Relaxed point defects in In5Te3P3 (Cm)

Each is one defect in a periodic cell, named by the atoms that it adds and removes. Nearby atoms may have rearranged, and its site needn't be the most stable one. Unless it was free, the lattice is the bulk crystal's, which may come from another functional.

Te in place of one P atom (In50P29Te31, charge +1), relaxed in r2SCAN+rVV10:
110
Lattice="-4.9403 12.8204 -6.9701 -4.9403 -12.8204 -6.9701 -13.4313 6.4102 6.8607" pbc="T T T"
Te -9.884 0 -11.629
P -13.588 2.069 -11.411
In -11.182 -2.305 -10.598
In -11.182 2.305 -10.6
Te -7.633 -8.356 -7.781
Te -7.605 -4.557 -7.811
Te -11.369 -1.941 -7.804
P -14.464 -0.004 -7.784
Te -11.372 1.937 -7.809
Te -15.008 4.483 -7.831
Te -7.603 4.555 -7.809
P -18.131 6.408 -7.806
P -10.795 6.402 -7.751
Te -7.635 8.354 -7.786
Te -7.132 -0.001 -7.73
In -15.911 1.908 -7.068
In -19.571 4.471 -7.14
In -12.28 -4.532 -7.033
In -12.284 4.524 -7.033
In -12.239 8.32 -7.037
In -8.571 10.912 -7.021
In -8.727 -2.159 -6.909
In -8.729 2.155 -6.912
Te -19.563 -0.006 -4.717
Te -12.225 0.003 -4.68
Te -15.897 6.405 -4.695
Te -12.222 12.817 -4.685
Te -8.552 -6.409 -4.643
Te -4.868 0 -4.608
P -19.627 4.289 -4.555
Te -8.552 6.411 -4.645
P -19.629 8.529 -4.555
P -12.316 -4.342 -4.456
P -15.984 -2.071 -4.486
P -15.98 2.062 -4.488
P -12.314 4.343 -4.456
P -12.315 8.481 -4.46
P -15.98 10.759 -4.482
P -4.968 -8.471 -4.423
P -4.96 -4.345 -4.414
P -8.648 -2.096 -4.367
P -8.65 2.098 -4.37
P -4.958 4.344 -4.414
P -4.97 8.471 -4.423
P -8.646 10.752 -4.441
In -13.574 -2.278 -3.671
In -20.932 2.262 -3.733
In -13.573 2.28 -3.663
In -17.221 4.126 -3.687
In -20.731 6.409 -3.679
In -17.222 8.69 -3.694
In -13.568 10.546 -3.664
In -20.931 10.558 -3.732
In -13.571 15.093 -3.68
In -9.905 -8.69 -3.644
In -9.919 -4.168 -3.594
In -6.207 -2.287 -3.605
In -6.208 2.287 -3.609
In -9.917 4.169 -3.593
In -9.906 8.691 -3.646
In -17.053 -0.005 -3.354
In -17.055 12.824 -3.351
In -13.39 -6.416 -3.339
In -6.046 -6.407 -3.284
In -9.747 0.001 -3.295
In -2.345 0 -3.263
In -13.387 6.414 -3.333
In -6.046 6.405 -3.285
In -9.725 12.82 -3.315
Te -17.383 -4.482 -0.903
Te -13.701 -1.911 -0.893
P -16.861 -0.016 -0.851
Te -13.709 1.929 -0.881
Te -17.358 4.452 -0.903
Te -10.064 8.333 -0.863
Te -17.356 8.365 -0.91
Te -13.709 10.893 -0.878
Te -13.706 14.727 -0.901
Te -17.382 17.302 -0.9
Te -10.049 -4.489 -0.82
Te -6.373 -1.934 -0.829
P -9.514 0.002 -0.8
P -2.174 -0.003 -0.76
Te -6.37 1.928 -0.833
Te -10.043 4.489 -0.818
P -13.183 6.408 -0.832
P -5.851 6.412 -0.782
P -16.862 12.834 -0.848
In -14.631 -4.478 -0.171
In -18.323 -1.921 -0.146
In -10.966 -1.91 -0.09
In -18.292 1.899 -0.126
In -10.971 1.911 -0.088
In -3.629 1.903 -0.051
In -14.617 4.493 -0.106
In -7.295 4.493 -0.068
In -14.615 8.325 -0.108
In -18.291 10.916 -0.125
In -10.971 10.904 -0.094
In -18.324 14.739 -0.146
Te -14.623 0.006 2.253
Te -10.96 6.414 2.28
P -11.048 2.072 2.489
P -14.715 4.34 2.468
P -7.372 4.339 2.507
P -14.717 8.483 2.468
In -15.978 2.281 3.262
In -12.304 4.134 3.284
In -12.305 8.691 3.282
In -15.977 10.541 3.266

P in place of one Te atom (In50P31Te29, charge -1), relaxed in r2SCAN+rVV10:
110
Lattice="-4.9403 12.8204 -6.9701 -4.9403 -12.8204 -6.9701 -13.4313 6.4102 6.8607" pbc="T T T"
P -9.801 -0.002 -11.596
P -13.522 2.049 -11.389
In -11.021 -2.02 -10.677
In -11.02 2.017 -10.68
In -7.512 -4.121 -10.587
In -7.512 4.12 -10.584
In -7.607 -0.002 -10.312
Te -7.641 -8.354 -7.773
Te -7.64 -4.471 -7.792
Te -11.3 -1.932 -7.833
P -14.482 -0.001 -7.774
P -7.146 -0.005 -7.813
Te -11.296 1.93 -7.838
Te -14.981 4.469 -7.825
Te -7.639 4.465 -7.787
P -18.164 6.41 -7.786
P -10.801 6.404 -7.751
Te -7.637 8.348 -7.779
In -12.232 -4.474 -7.054
In -12.231 4.469 -7.057
In -8.579 -1.896 -7.026
In -15.926 1.911 -7.049
In -8.576 1.887 -7.024
In -19.615 4.502 -7.05
In -12.243 8.318 -7.034
In -8.571 10.91 -6.991
Te -19.582 -0.004 -4.703
Te -12.243 0.002 -4.671
Te -15.906 6.415 -4.677
Te -12.236 12.818 -4.655
Te -8.556 -6.413 -4.641
Te -4.897 0.001 -4.623
Te -8.558 6.414 -4.641
P -12.32 -4.34 -4.463
P -15.999 -2.074 -4.466
P -16.012 2.084 -4.466
P -12.318 4.34 -4.466
P -19.709 4.375 -4.481
P -19.712 8.444 -4.48
P -12.294 8.49 -4.45
P -16.008 10.737 -4.466
P -4.994 -8.555 -4.392
P -4.976 -4.365 -4.404
P -8.643 -2.068 -4.438
P -8.645 2.068 -4.436
P -4.974 4.367 -4.405
P -4.995 8.554 -4.395
P -8.579 10.769 -4.419
In -13.58 -2.279 -3.657
In -13.589 2.283 -3.665
In -17.297 4.149 -3.682
In -17.301 8.675 -3.684
In -13.587 10.537 -3.661
In -13.577 15.104 -3.657
In -9.864 -8.721 -3.638
In -9.907 -4.13 -3.646
In -2.561 -4.132 -3.592
In -6.234 -2.293 -3.616
In -6.234 2.296 -3.617
In -9.906 4.131 -3.643
In -2.562 4.131 -3.588
In -9.867 8.722 -3.639
In -6.042 -6.463 -3.287
In -13.385 -6.415 -3.322
In -17.076 0 -3.342
In -9.729 -0.001 -3.31
In -2.385 -0.001 -3.262
In -13.385 6.416 -3.332
In -6.043 6.463 -3.288
In -17.074 12.82 -3.343
In -9.701 12.818 -3.319
Te -17.422 -4.505 -0.867
Te -10.047 -4.472 -0.856
Te -13.73 -1.947 -0.872
Te -13.723 1.936 -0.879
Te -17.399 4.466 -0.887
Te -10.048 4.47 -0.851
Te -10.042 8.35 -0.857
Te -17.395 8.351 -0.892
Te -13.724 10.883 -0.874
Te -13.726 14.766 -0.874
Te -17.416 17.322 -0.866
Te -6.371 -1.938 -0.83
P -16.893 -0.015 -0.837
P -9.545 -0.005 -0.802
P -2.188 -0.004 -0.761
Te -6.373 1.936 -0.833
P -13.209 6.408 -0.824
P -5.862 6.413 -0.781
P -16.891 12.829 -0.839
In -14.68 -4.506 -0.08
In -18.332 -1.931 -0.097
In -10.993 -1.917 -0.078
In -18.341 1.899 -0.128
In -10.985 1.911 -0.079
In -14.66 4.496 -0.108
In -7.303 4.499 -0.061
In -14.657 8.321 -0.106
In -18.339 10.914 -0.128
In -10.983 10.906 -0.079
In -18.328 14.746 -0.1
In -3.632 1.9 -0.021
Te -14.64 0.003 2.267
Te -10.967 6.409 2.298
P -11.055 2.075 2.504
P -14.726 4.341 2.473
P -7.351 4.335 2.522
P -14.728 8.479 2.476
In -12.318 4.134 3.323
In -12.32 8.686 3.325
